Relaxed structures from a DFT study of an adlayer of atomic Br on Si-terminated NbSi2(10-12)

They can include metastable forms and reference structures, such as a clean host or a free molecule. Learned potentials proposed many of the starting structures, and made any amorphous part.

A slab (Br6Nb27Si60), relaxed in rev-vdW-DF2 with the first 45 atoms held:
93
Lattice="14.3393 0 0 -4.658 10.7008 0 0 0 25" pbc="T T F"
Si 10.837 1.617 6
Si 6.56 2.243 6.037
Si -0.275 5.184 6
Si 9.787 5.81 6.037
Si 2.952 8.751 6
Si -1.325 9.377 6.037
Si 13.782 0.504 6.487
Si 2.67 4.071 6.487
Si 5.897 7.638 6.487
Nb 8.364 0.541 6.881
Si 4.105 1.081 6.863
Nb 11.592 4.108 6.881
Si 7.332 4.648 6.863
Nb 0.479 7.674 6.881
Si 10.559 8.215 6.863
Nb 0.284 2.986 7.313
Nb 3.511 6.553 7.313
Nb 6.738 10.12 7.313
Nb 1.702 0.082 7.744
Nb 4.929 3.648 7.744
Nb 8.156 7.215 7.744
Si 9.119 3.031 7.763
Si -1.993 6.598 7.763
Si 1.234 10.165 7.763
Si 12.238 1.901 8.138
Si 1.126 5.468 8.138
Si 4.353 9.035 8.138
Si 6.803 2.023 8.588
Si 2.526 2.649 8.626
Si 10.03 5.59 8.588
Si 5.753 6.216 8.626
Si -1.082 9.157 8.588
Si 8.981 9.783 8.626
Si 9.748 0.911 9.076
Si -1.364 4.478 9.076
Si 1.863 8.045 9.076
Nb 4.331 0.947 9.47
Si 0.071 1.487 9.451
Nb 7.558 4.514 9.47
Si 3.298 5.054 9.451
Nb 10.785 8.081 9.47
Si 6.525 8.621 9.451
Nb 10.589 3.393 9.901
Nb -0.523 6.96 9.901
Nb 2.704 10.526 9.901
Nb 12.005 0.492 10.294
Si 5.093 3.434 10.323
Nb 0.897 4.08 10.326
Si 8.328 7.004 10.32
Nb 4.122 7.629 10.291
Si -2.788 10.557 10.324
Si 8.228 2.297 10.707
Si 11.437 5.879 10.707
Si 0.34 9.425 10.704
Si 1.741 6.692 11.144
Si 4.947 10.203 11.148
Si 2.705 2.406 11.216
Si 12.834 3.067 11.155
Si 5.923 5.986 11.237
Si 9.147 9.541 11.251
Si 5.733 1.333 11.726
Si 8.975 4.889 11.729
Si -2.174 8.448 11.724
Nb 0.272 1.365 11.992
Nb 3.515 4.972 11.993
Nb 6.739 8.528 11.993
Si -0.665 5.41 12.142
Si 10.49 1.864 12.168
Si 2.612 8.998 12.188
Nb 3.352 0.217 12.434
Nb 6.585 3.787 12.426
Nb 9.822 7.335 12.416
Si 12.232 0.194 12.945
Nb 7.986 0.831 12.864
Nb 11.225 4.418 12.881
Si 4.367 7.348 12.939
Nb 0.057 7.969 12.878
Si 1.121 3.624 12.962
Si 4.216 2.781 13.11
Si 7.456 6.339 13.112
Si -3.633 9.888 13.122
Si 1.536 5.844 13.424
Si 12.819 2.521 13.543
Si 8.897 3.127 13.486
Si -2.158 6.769 13.531
Si 4.998 9.706 13.541
Si 1.01 10.275 13.468
Br 3.29 1.552 14.934
Br 6.509 5.111 14.925
Br 9.902 8.611 14.965
Br 9.982 4.096 15.345
Br 6.758 0.498 15.353
Br 1.098 7.078 15.384

A slab (Br6Nb27Si60), relaxed in rev-vdW-DF2 with the first 45 atoms held:
93
Lattice="14.3393 0 0 -4.658 10.7008 0 0 0 25" pbc="T T F"
Si 10.837 1.617 6
Si 6.56 2.243 6.037
Si -0.275 5.184 6
Si 9.787 5.81 6.037
Si 2.952 8.751 6
Si -1.325 9.377 6.037
Si 13.782 0.504 6.487
Si 2.67 4.071 6.487
Si 5.897 7.638 6.487
Nb 8.364 0.541 6.881
Si 4.105 1.081 6.863
Nb 11.592 4.108 6.881
Si 7.332 4.648 6.863
Nb 0.479 7.674 6.881
Si 10.559 8.215 6.863
Nb 0.284 2.986 7.313
Nb 3.511 6.553 7.313
Nb 6.738 10.12 7.313
Nb 1.702 0.082 7.744
Nb 4.929 3.648 7.744
Nb 8.156 7.215 7.744
Si 9.119 3.031 7.763
Si -1.993 6.598 7.763
Si 1.234 10.165 7.763
Si 12.238 1.901 8.138
Si 1.126 5.468 8.138
Si 4.353 9.035 8.138
Si 6.803 2.023 8.588
Si 2.526 2.649 8.626
Si 10.03 5.59 8.588
Si 5.753 6.216 8.626
Si -1.082 9.157 8.588
Si 8.981 9.783 8.626
Si 9.748 0.911 9.076
Si -1.364 4.478 9.076
Si 1.863 8.045 9.076
Nb 4.331 0.947 9.47
Si 0.071 1.487 9.451
Nb 7.558 4.514 9.47
Si 3.298 5.054 9.451
Nb 10.785 8.081 9.47
Si 6.525 8.621 9.451
Nb 10.589 3.393 9.901
Nb -0.523 6.96 9.901
Nb 2.704 10.526 9.901
Nb 12.011 0.506 10.294
Si 5.095 3.44 10.309
Nb 0.896 4.061 10.29
Si 8.312 6.986 10.312
Nb 4.12 7.628 10.3
Si -2.789 10.571 10.324
Si 8.231 2.294 10.711
Si 11.444 5.868 10.702
Si 0.341 9.427 10.711
Si 12.831 3.069 11.148
Si 1.722 6.625 11.145
Si 4.957 10.192 11.146
Si 5.958 6.01 11.227
Si 9.141 9.55 11.234
Si 2.695 2.425 11.256
Si 5.731 1.325 11.736
Si 8.951 4.924 11.722
Si -2.168 8.456 11.742
Nb 0.274 1.401 11.993
Nb 3.53 4.962 12.011
Nb 6.759 8.504 12.019
Si 10.453 1.864 12.203
Si -0.644 5.425 12.177
Si 2.62 8.99 12.181
Nb 3.352 0.217 12.433
Nb 6.587 3.795 12.385
Nb 9.783 7.351 12.412
Nb 11.213 4.382 12.83
Si 12.255 0.303 12.908
Nb 7.983 0.838 12.871
Si 1.098 3.809 12.929
Si 4.404 7.372 12.946
Nb 0.087 7.962 12.867
Si 4.245 2.771 13.124
Si -3.686 9.907 13.112
Si 7.352 6.211 13.223
Si 8.853 3.194 13.518
Si 1.8 6.184 13.54
Si -2.238 6.678 13.488
Si 5.081 9.789 13.539
Si 1.018 10.253 13.484
Si 13.022 2.678 13.725
Br 3.251 1.528 14.915
Br 9.688 8.686 14.907
Br 6.76 0.503 15.348
Br 10.034 4.092 15.342
Br -1.149 7.651 15.336
Br -0.884 2.225 15.943

A slab (Br6Nb27Si60), relaxed in rev-vdW-DF2 with the first 45 atoms held:
93
Lattice="14.3393 0 0 -4.658 10.7008 0 0 0 25" pbc="T T F"
Si 10.837 1.617 6
Si 6.56 2.243 6.037
Si -0.275 5.184 6
Si 9.787 5.81 6.037
Si 2.952 8.751 6
Si -1.325 9.377 6.037
Si 13.782 0.504 6.487
Si 2.67 4.071 6.487
Si 5.897 7.638 6.487
Nb 8.364 0.541 6.881
Si 4.105 1.081 6.863
Nb 11.592 4.108 6.881
Si 7.332 4.648 6.863
Nb 0.479 7.674 6.881
Si 10.559 8.215 6.863
Nb 0.284 2.986 7.313
Nb 3.511 6.553 7.313
Nb 6.738 10.12 7.313
Nb 1.702 0.082 7.744
Nb 4.929 3.648 7.744
Nb 8.156 7.215 7.744
Si 9.119 3.031 7.763
Si -1.993 6.598 7.763
Si 1.234 10.165 7.763
Si 12.238 1.901 8.138
Si 1.126 5.468 8.138
Si 4.353 9.035 8.138
Si 6.803 2.023 8.588
Si 2.526 2.649 8.626
Si 10.03 5.59 8.588
Si 5.753 6.216 8.626
Si -1.082 9.157 8.588
Si 8.981 9.783 8.626
Si 9.748 0.911 9.076
Si -1.364 4.478 9.076
Si 1.863 8.045 9.076
Nb 4.331 0.947 9.47
Si 0.071 1.487 9.451
Nb 7.558 4.514 9.47
Si 3.298 5.054 9.451
Nb 10.785 8.081 9.47
Si 6.525 8.621 9.451
Nb 10.589 3.393 9.901
Nb -0.523 6.96 9.901
Nb 2.704 10.526 9.901
Nb 12.008 0.5 10.297
Si 5.092 3.436 10.308
Nb 0.9 4.069 10.29
Si 8.317 6.99 10.311
Nb 4.121 7.627 10.294
Si -2.79 10.569 10.323
Si 8.227 2.293 10.711
Si 11.452 5.86 10.708
Si 0.337 9.435 10.704
Si 12.827 3.066 11.146
Si 1.729 6.627 11.141
Si 4.954 10.189 11.145
Si 5.953 6.008 11.222
Si 9.142 9.552 11.239
Si 2.693 2.421 11.255
Si 5.722 1.322 11.746
Si 8.944 4.924 11.711
Si -2.153 8.454 11.743
Nb 0.278 1.397 12
Nb 3.525 4.962 12.004
Nb 6.754 8.5 12.026
Si 10.464 1.879 12.206
Si -0.632 5.412 12.184
Si 2.605 8.989 12.168
Nb 3.354 0.212 12.432
Nb 6.581 3.796 12.379
Nb 9.788 7.351 12.415
Nb 0.119 7.941 12.827
Si 12.235 0.27 12.93
Nb 7.979 0.836 12.875
Si 1.168 3.874 12.911
Nb 11.189 4.408 12.87
Si 4.369 7.389 12.933
Si 4.235 2.775 13.129
Si -3.667 9.895 13.104
Si 7.34 6.21 13.221
Si 12.965 2.689 13.547
Si 8.833 3.187 13.512
Si -2.209 6.703 13.489
Si 5.062 9.786 13.538
Si 1.016 10.233 13.487
Si 2.003 6.326 13.728
Br 3.267 1.523 14.92
Br 9.732 8.67 14.92
Br 9.935 4.191 15.346
Br -1.052 7.59 15.33
Br 6.761 0.471 15.351
Br 2.396 5.833 15.943

A slab (Br8Nb27Si60), relaxed in rev-vdW-DF2 with the first 45 atoms held:
95
Lattice="14.3393 0 0 -4.658 10.7008 0 0 0 25" pbc="T T F"
Si 10.837 1.617 6
Si 6.56 2.243 6.037
Si -0.275 5.184 6
Si 9.787 5.81 6.037
Si 2.952 8.751 6
Si -1.325 9.377 6.037
Si 13.782 0.504 6.487
Si 2.67 4.071 6.487
Si 5.897 7.638 6.487
Nb 8.364 0.541 6.881
Si 4.105 1.081 6.863
Nb 11.592 4.108 6.881
Si 7.332 4.648 6.863
Nb 0.479 7.674 6.881
Si 10.559 8.215 6.863
Nb 0.284 2.986 7.313
Nb 3.511 6.553 7.313
Nb 6.738 10.12 7.313
Nb 1.702 0.082 7.744
Nb 4.929 3.648 7.744
Nb 8.156 7.215 7.744
Si 9.119 3.031 7.763
Si -1.993 6.598 7.763
Si 1.234 10.165 7.763
Si 12.238 1.901 8.138
Si 1.126 5.468 8.138
Si 4.353 9.035 8.138
Si 6.803 2.023 8.588
Si 2.526 2.649 8.626
Si 10.03 5.59 8.588
Si 5.753 6.216 8.626
Si -1.082 9.157 8.588
Si 8.981 9.783 8.626
Si 9.748 0.911 9.076
Si -1.364 4.478 9.076
Si 1.863 8.045 9.076
Nb 4.331 0.947 9.47
Si 0.071 1.487 9.451
Nb 7.558 4.514 9.47
Si 3.298 5.054 9.451
Nb 10.785 8.081 9.47
Si 6.525 8.621 9.451
Nb 10.589 3.393 9.901
Nb -0.523 6.96 9.901
Nb 2.704 10.526 9.901
Nb 12.014 0.504 10.287
Si 5.097 3.436 10.325
Nb 0.9 4.069 10.286
Si 8.325 7 10.324
Nb 4.124 7.629 10.283
Si -2.792 10.567 10.326
Si 8.226 2.291 10.708
Si 11.45 5.866 10.702
Si 0.334 9.431 10.704
Si 12.839 3.069 11.142
Si 1.726 6.636 11.142
Si 4.945 10.188 11.13
Si 2.688 2.415 11.241
Si 5.918 5.983 11.243
Si 9.141 9.546 11.241
Si 5.721 1.318 11.739
Si 8.96 4.885 11.746
Si -2.157 8.45 11.753
Nb 0.272 1.389 11.993
Nb 3.501 4.957 11.995
Nb 6.729 8.518 12.001
Si 10.489 1.852 12.182
Si -0.641 5.417 12.166
Si 2.594 8.993 12.178
Nb 3.348 0.214 12.437
Nb 6.579 3.78 12.439
Nb 9.81 7.344 12.437
Nb 11.232 4.38 12.829
Nb 0.116 7.94 12.833
Si 12.292 0.348 12.91
Nb 7.976 0.832 12.867
Si 1.158 3.917 12.903
Si 4.358 7.437 12.91
Si 4.21 2.769 13.12
Si 7.455 6.328 13.115
Si -3.672 9.897 13.115
Si 8.919 3.126 13.5
Si -2.195 6.674 13.502
Si 5.237 9.977 13.541
Si 1.009 10.236 13.498
Si -1.098 2.911 13.735
Si 2.06 6.402 13.736
Br 3.25 1.557 14.917
Br 6.522 5.11 14.929
Br 9.76 8.67 14.934
Br 6.762 0.505 15.342
Br 10.081 4.011 15.339
Br -1.034 7.548 15.34
Br -0.721 2.382 15.941
Br 2.462 5.882 15.941

A slab (Br8Nb27Si60), relaxed in rev-vdW-DF2 with the first 45 atoms held:
95
Lattice="14.3393 0 0 -4.658 10.7008 0 0 0 25" pbc="T T F"
Si 10.837 1.617 6
Si 6.56 2.243 6.037
Si -0.275 5.184 6
Si 9.787 5.81 6.037
Si 2.952 8.751 6
Si -1.325 9.377 6.037
Si 13.782 0.504 6.487
Si 2.67 4.071 6.487
Si 5.897 7.638 6.487
Nb 8.364 0.541 6.881
Si 4.105 1.081 6.863
Nb 11.592 4.108 6.881
Si 7.332 4.648 6.863
Nb 0.479 7.674 6.881
Si 10.559 8.215 6.863
Nb 0.284 2.986 7.313
Nb 3.511 6.553 7.313
Nb 6.738 10.12 7.313
Nb 1.702 0.082 7.744
Nb 4.929 3.648 7.744
Nb 8.156 7.215 7.744
Si 9.119 3.031 7.763
Si -1.993 6.598 7.763
Si 1.234 10.165 7.763
Si 12.238 1.901 8.138
Si 1.126 5.468 8.138
Si 4.353 9.035 8.138
Si 6.803 2.023 8.588
Si 2.526 2.649 8.626
Si 10.03 5.59 8.588
Si 5.753 6.216 8.626
Si -1.082 9.157 8.588
Si 8.981 9.783 8.626
Si 9.748 0.911 9.076
Si -1.364 4.478 9.076
Si 1.863 8.045 9.076
Nb 4.331 0.947 9.47
Si 0.071 1.487 9.451
Nb 7.558 4.514 9.47
Si 3.298 5.054 9.451
Nb 10.785 8.081 9.47
Si 6.525 8.621 9.451
Nb 10.589 3.393 9.901
Nb -0.523 6.96 9.901
Nb 2.704 10.526 9.901
Nb 12.009 0.502 10.308
Si 5.08 3.427 10.323
Nb 0.892 4.076 10.347
Si 8.33 7.001 10.315
Nb 4.123 7.617 10.293
Si -2.8 10.579 10.338
Si 8.214 2.295 10.704
Si 11.394 5.874 10.683
Si 0.336 9.41 10.72
Si 1.75 6.672 11.125
Si 4.957 10.192 11.13
Si 12.849 3.076 11.199
Si 5.964 5.981 11.202
Si 9.173 9.56 11.222
Si 2.671 2.421 11.27
Si 5.732 1.317 11.735
Si 8.937 4.895 11.736
Si -2.135 8.449 11.764
Nb 0.255 1.366 12.006
Nb 3.573 4.995 11.973
Si -0.821 5.414 12.015
Nb 6.746 8.519 11.998
Si 10.417 1.843 12.102
Si 2.614 8.991 12.106
Nb 3.382 0.185 12.434
Nb 6.577 3.784 12.425
Nb 9.809 7.357 12.428
Nb 11.158 4.393 12.835
Nb 7.979 0.801 12.868
Si 4.451 7.451 12.892
Nb 0.17 7.862 12.876
Si 12.277 0.136 12.979
Si 1.272 4.945 13.001
Si 4.236 2.772 13.099
Si 7.457 6.337 13.124
Si -3.647 9.898 13.125
Si 8.864 3.113 13.486
Si -2.225 6.664 13.511
Si 5.147 9.862 13.543
Si 1.036 10.191 13.478
Si 12.521 2.367 13.572
Si 2.409 6.857 13.968
Br 0.579 2.846 14.401
Br 6.477 5.124 14.921
Br 3.536 1.459 14.959
Br 9.813 8.644 14.961
Br 9.955 4.065 15.345
Br 6.848 0.368 15.362
Br -0.99 7.447 15.352
Br 2.799 6.466 16.183

A slab (Br8Nb27Si60), relaxed in rev-vdW-DF2 with the first 45 atoms held:
95
Lattice="14.3393 0 0 -4.658 10.7008 0 0 0 25" pbc="T T F"
Si 10.837 1.617 6
Si 6.56 2.243 6.037
Si -0.275 5.184 6
Si 9.787 5.81 6.037
Si 2.952 8.751 6
Si -1.325 9.377 6.037
Si 13.782 0.504 6.487
Si 2.67 4.071 6.487
Si 5.897 7.638 6.487
Nb 8.364 0.541 6.881
Si 4.105 1.081 6.863
Nb 11.592 4.108 6.881
Si 7.332 4.648 6.863
Nb 0.479 7.674 6.881
Si 10.559 8.215 6.863
Nb 0.284 2.986 7.313
Nb 3.511 6.553 7.313
Nb 6.738 10.12 7.313
Nb 1.702 0.082 7.744
Nb 4.929 3.648 7.744
Nb 8.156 7.215 7.744
Si 9.119 3.031 7.763
Si -1.993 6.598 7.763
Si 1.234 10.165 7.763
Si 12.238 1.901 8.138
Si 1.126 5.468 8.138
Si 4.353 9.035 8.138
Si 6.803 2.023 8.588
Si 2.526 2.649 8.626
Si 10.03 5.59 8.588
Si 5.753 6.216 8.626
Si -1.082 9.157 8.588
Si 8.981 9.783 8.626
Si 9.748 0.911 9.076
Si -1.364 4.478 9.076
Si 1.863 8.045 9.076
Nb 4.331 0.947 9.47
Si 0.071 1.487 9.451
Nb 7.558 4.514 9.47
Si 3.298 5.054 9.451
Nb 10.785 8.081 9.47
Si 6.525 8.621 9.451
Nb 10.589 3.393 9.901
Nb -0.523 6.96 9.901
Nb 2.704 10.526 9.901
Nb 12.009 0.496 10.286
Si 5.092 3.435 10.329
Nb 0.899 4.08 10.317
Si 8.322 7 10.325
Nb 4.124 7.634 10.289
Si -2.786 10.559 10.329
Si 8.226 2.3 10.704
Si 11.43 5.884 10.705
Si 0.344 9.422 10.708
Si 12.837 3.067 11.146
Si 1.741 6.704 11.15
Si 4.949 10.195 11.142
Si 2.703 2.416 11.233
Si 5.925 5.987 11.245
Si 9.145 9.54 11.254
Si 5.738 1.33 11.737
Si -2.185 8.447 11.735
Si 8.967 4.888 11.751
Nb 0.262 1.368 11.998
Nb 3.515 4.973 11.999
Nb 6.736 8.527 11.989
Si 10.475 1.847 12.17
Si -0.656 5.403 12.164
Si 2.617 8.981 12.206
Nb 3.35 0.219 12.442
Nb 6.589 3.781 12.436
Nb 9.816 7.333 12.424
Nb 8.01 0.813 12.832
Nb 11.239 4.394 12.842
Si 12.241 0.29 12.902
Si 1.073 3.668 12.943
Si 4.423 7.422 12.913
Nb 0.05 7.973 12.883
Si 4.23 2.778 13.114
Si 7.445 6.342 13.125
Si -3.643 9.894 13.133
Si 1.585 5.896 13.442
Si 8.916 3.115 13.5
Si -2.157 6.747 13.536
Si 1.026 10.281 13.474
Si 12.965 2.633 13.73
Si 5.296 9.959 13.729
Br 3.304 1.566 14.931
Br 6.546 5.107 14.937
Br 9.873 8.631 14.952
Br 6.841 0.423 15.341
Br 10.065 4.006 15.34
Br 1.116 7.113 15.391
Br -0.923 2.158 15.938
Br 5.677 9.458 15.938

A slab (Br12Nb27Si60), relaxed in rev-vdW-DF2 with the first 45 atoms held:
99
Lattice="14.3393 0 0 -4.658 10.7008 0 0 0 25" pbc="T T F"
Si 10.837 1.617 6
Si 6.56 2.243 6.037
Si -0.275 5.184 6
Si 9.787 5.81 6.037
Si 2.952 8.751 6
Si -1.325 9.377 6.037
Si 13.782 0.504 6.487
Si 2.67 4.071 6.487
Si 5.897 7.638 6.487
Nb 8.364 0.541 6.881
Si 4.105 1.081 6.863
Nb 11.592 4.108 6.881
Si 7.332 4.648 6.863
Nb 0.479 7.674 6.881
Si 10.559 8.215 6.863
Nb 0.284 2.986 7.313
Nb 3.511 6.553 7.313
Nb 6.738 10.12 7.313
Nb 1.702 0.082 7.744
Nb 4.929 3.648 7.744
Nb 8.156 7.215 7.744
Si 9.119 3.031 7.763
Si -1.993 6.598 7.763
Si 1.234 10.165 7.763
Si 12.238 1.901 8.138
Si 1.126 5.468 8.138
Si 4.353 9.035 8.138
Si 6.803 2.023 8.588
Si 2.526 2.649 8.626
Si 10.03 5.59 8.588
Si 5.753 6.216 8.626
Si -1.082 9.157 8.588
Si 8.981 9.783 8.626
Si 9.748 0.911 9.076
Si -1.364 4.478 9.076
Si 1.863 8.045 9.076
Nb 4.331 0.947 9.47
Si 0.071 1.487 9.451
Nb 7.558 4.514 9.47
Si 3.298 5.054 9.451
Nb 10.785 8.081 9.47
Si 6.525 8.621 9.451
Nb 10.589 3.393 9.901
Nb -0.523 6.96 9.901
Nb 2.704 10.526 9.901
Nb 11.993 0.494 10.299
Si 5.074 3.411 10.318
Si 8.352 7.038 10.333
Nb 4.119 7.642 10.285
Si -2.788 10.576 10.328
Nb 0.901 4.051 10.354
Si 8.167 2.284 10.687
Si 11.406 5.848 10.702
Si 0.353 9.435 10.717
Si 1.751 6.659 11.131
Si 9.193 9.564 11.119
Si 12.845 3.092 11.243
Si 5.937 6.001 11.177
Si 4.99 10.241 11.176
Si 2.685 2.4 11.31
Si 8.934 4.947 11.679
Si -2.11 8.464 11.674
Si 5.707 1.321 11.829
Nb 0.262 1.308 12.045
Nb 3.577 4.979 11.951
Nb 6.758 8.552 12.029
Si 10.306 1.847 12.066
Si -0.762 5.387 12.061
Si 2.58 9.035 12.197
Nb 3.367 0.138 12.441
Nb 6.585 3.802 12.359
Nb 9.79 7.366 12.532
Nb 0.174 7.897 12.817
Nb 7.982 0.859 12.851
Nb 11.104 4.471 12.93
Si 4.411 7.418 12.854
Si 1.294 4.605 12.981
Si 7.38 6.326 13.085
Si 12.316 1.728 13.194
Si 4.249 2.758 13.239
Si -3.627 9.777 13.202
Si -2.147 6.75 13.442
Si 8.892 3.175 13.514
Si 4.951 9.663 13.728
Si 8.315 9.982 13.659
Si 1.048 10.229 13.703
Si 2.317 6.669 13.859
Br 0.874 2.729 14.351
Br 6.446 5.142 14.863
Br 9.807 6.041 14.975
Br -2.247 10.429 15.03
Br 11.979 3.119 15.167
Br -0.915 7.276 15.321
Br 8.411 1.918 15.454
Br 4.247 2.675 15.521
Br 5.052 9.149 15.944
Br 8.479 10.154 15.946
Br 1.254 10.127 15.98
Br 2.624 6.192 16.058

A slab (Br12Nb27Si60), relaxed in rev-vdW-DF2 with the first 45 atoms held:
99
Lattice="14.3393 0 0 -4.658 10.7008 0 0 0 25" pbc="T T F"
Si 10.837 1.617 6
Si 6.56 2.243 6.037
Si -0.275 5.184 6
Si 9.787 5.81 6.037
Si 2.952 8.751 6
Si -1.325 9.377 6.037
Si 13.782 0.504 6.487
Si 2.67 4.071 6.487
Si 5.897 7.638 6.487
Nb 8.364 0.541 6.881
Si 4.105 1.081 6.863
Nb 11.592 4.108 6.881
Si 7.332 4.648 6.863
Nb 0.479 7.674 6.881
Si 10.559 8.215 6.863
Nb 0.284 2.986 7.313
Nb 3.511 6.553 7.313
Nb 6.738 10.12 7.313
Nb 1.702 0.082 7.744
Nb 4.929 3.648 7.744
Nb 8.156 7.215 7.744
Si 9.119 3.031 7.763
Si -1.993 6.598 7.763
Si 1.234 10.165 7.763
Si 12.238 1.901 8.138
Si 1.126 5.468 8.138
Si 4.353 9.035 8.138
Si 6.803 2.023 8.588
Si 2.526 2.649 8.626
Si 10.03 5.59 8.588
Si 5.753 6.216 8.626
Si -1.082 9.157 8.588
Si 8.981 9.783 8.626
Si 9.748 0.911 9.076
Si -1.364 4.478 9.076
Si 1.863 8.045 9.076
Nb 4.331 0.947 9.47
Si 0.071 1.487 9.451
Nb 7.558 4.514 9.47
Si 3.298 5.054 9.451
Nb 10.785 8.081 9.47
Si 6.525 8.621 9.451
Nb 10.589 3.393 9.901
Nb -0.523 6.96 9.901
Nb 2.704 10.526 9.901
Nb 11.99 0.497 10.305
Si 5.078 3.422 10.325
Nb 0.898 4.05 10.35
Si 8.35 7.012 10.335
Nb 4.12 7.635 10.28
Si -2.797 10.575 10.319
Si 8.167 2.305 10.705
Si 11.395 5.848 10.704
Si 0.344 9.42 10.704
Si 1.751 6.647 11.124
Si 9.184 9.562 11.116
Si 12.843 3.087 11.229
Si 5.944 5.989 11.18
Si 4.992 10.246 11.177
Si 2.687 2.417 11.305
Si 8.913 4.883 11.744
Si -2.116 8.464 11.677
Si 5.692 1.324 11.76
Nb 0.26 1.307 12.039
Nb 3.58 4.976 11.952
Nb 6.755 8.553 12.028
Si 10.27 1.88 12.124
Si -0.771 5.377 12.055
Si 2.591 8.99 12.147
Nb 3.328 0.155 12.433
Nb 6.569 3.783 12.407
Nb 9.79 7.364 12.515
Nb 7.931 0.791 12.814
Nb 0.175 7.87 12.821
Nb 11.106 4.471 12.914
Si 4.426 7.442 12.852
Si 1.294 4.63 12.986
Si 7.384 6.328 13.089
Si 12.319 1.786 13.202
Si -3.644 9.77 13.201
Si 4.231 2.749 13.262
Si -2.153 6.746 13.438
Si 0.965 10.213 13.49
Si 8.285 10.046 13.628
Si 8.838 3.067 13.724
Si 5.018 9.744 13.74
Si 2.342 6.687 13.862
Br 0.91 2.709 14.317
Br 6.34 5.224 14.847
Br 9.783 6.086 14.94
Br -2.243 10.437 15.039
Br 12.118 3.233 15.127
Br 6.747 0.354 15.303
Br -0.902 7.284 15.32
Br 4.14 2.761 15.557
Br 5.123 9.12 15.938
Br 8.486 10.215 15.915
Br 8.832 2.932 16.032
Br 2.616 6.269 16.078

A slab (Br12Nb27Si60), relaxed in rev-vdW-DF2 with the first 45 atoms held:
99
Lattice="14.3393 0 0 -4.658 10.7008 0 0 0 25" pbc="T T F"
Si 10.837 1.617 6
Si 6.56 2.243 6.037
Si -0.275 5.184 6
Si 9.787 5.81 6.037
Si 2.952 8.751 6
Si -1.325 9.377 6.037
Si 13.782 0.504 6.487
Si 2.67 4.071 6.487
Si 5.897 7.638 6.487
Nb 8.364 0.541 6.881
Si 4.105 1.081 6.863
Nb 11.592 4.108 6.881
Si 7.332 4.648 6.863
Nb 0.479 7.674 6.881
Si 10.559 8.215 6.863
Nb 0.284 2.986 7.313
Nb 3.511 6.553 7.313
Nb 6.738 10.12 7.313
Nb 1.702 0.082 7.744
Nb 4.929 3.648 7.744
Nb 8.156 7.215 7.744
Si 9.119 3.031 7.763
Si -1.993 6.598 7.763
Si 1.234 10.165 7.763
Si 12.238 1.901 8.138
Si 1.126 5.468 8.138
Si 4.353 9.035 8.138
Si 6.803 2.023 8.588
Si 2.526 2.649 8.626
Si 10.03 5.59 8.588
Si 5.753 6.216 8.626
Si -1.082 9.157 8.588
Si 8.981 9.783 8.626
Si 9.748 0.911 9.076
Si -1.364 4.478 9.076
Si 1.863 8.045 9.076
Nb 4.331 0.947 9.47
Si 0.071 1.487 9.451
Nb 7.558 4.514 9.47
Si 3.298 5.054 9.451
Nb 10.785 8.081 9.47
Si 6.525 8.621 9.451
Nb 10.589 3.393 9.901
Nb -0.523 6.96 9.901
Nb 2.704 10.526 9.901
Nb 11.991 0.487 10.303
Si 5.09 3.437 10.31
Nb 0.887 4.062 10.345
Si 8.339 7.003 10.347
Nb 4.126 7.631 10.296
Si -2.8 10.563 10.319
Si 8.175 2.307 10.704
Si 11.388 5.842 10.705
Si 0.344 9.417 10.703
Si 1.749 6.648 11.128
Si 9.193 9.569 11.114
Si 2.633 2.387 11.188
Si 12.843 3.082 11.238
Si 4.999 10.237 11.18
Si 5.955 6.009 11.254
Si 5.724 1.291 11.704
Si 8.904 4.876 11.739
Si -2.116 8.456 11.681
Nb 3.58 4.976 11.947
Nb 0.268 1.302 12.047
Nb 6.777 8.544 12.036
Si 10.262 1.884 12.143
Si -0.771 5.369 12.062
Si 2.599 8.986 12.15
Nb 3.337 0.161 12.436
Nb 6.54 3.738 12.425
Nb 9.762 7.369 12.526
Nb 7.932 0.792 12.809
Nb 0.174 7.873 12.82
Nb 11.109 4.457 12.908
Si 4.444 7.443 12.89
Si 1.298 4.631 12.992
Si 4.179 2.651 13.062
Si 12.324 1.719 13.186
Si -3.61 9.771 13.205
Si 7.327 6.262 13.285
Si -2.155 6.737 13.434
Si 0.971 10.214 13.476
Si 8.798 3.115 13.724
Si 5.031 9.772 13.737
Si 8.35 9.945 13.666
Si 2.345 6.691 13.86
Br 1.004 2.694 14.349
Br 9.929 6.065 14.92
Br 5.256 3.501 14.954
Br 12.117 3.145 15.111
Br -2.186 10.444 15.06
Br 6.697 0.377 15.305
Br -0.889 7.265 15.316
Br 6.654 6.505 15.466
Br 8.549 10.148 15.945
Br 8.733 3.084 16.029
Br 5.086 9.552 16.004
Br 2.659 6.285 16.078
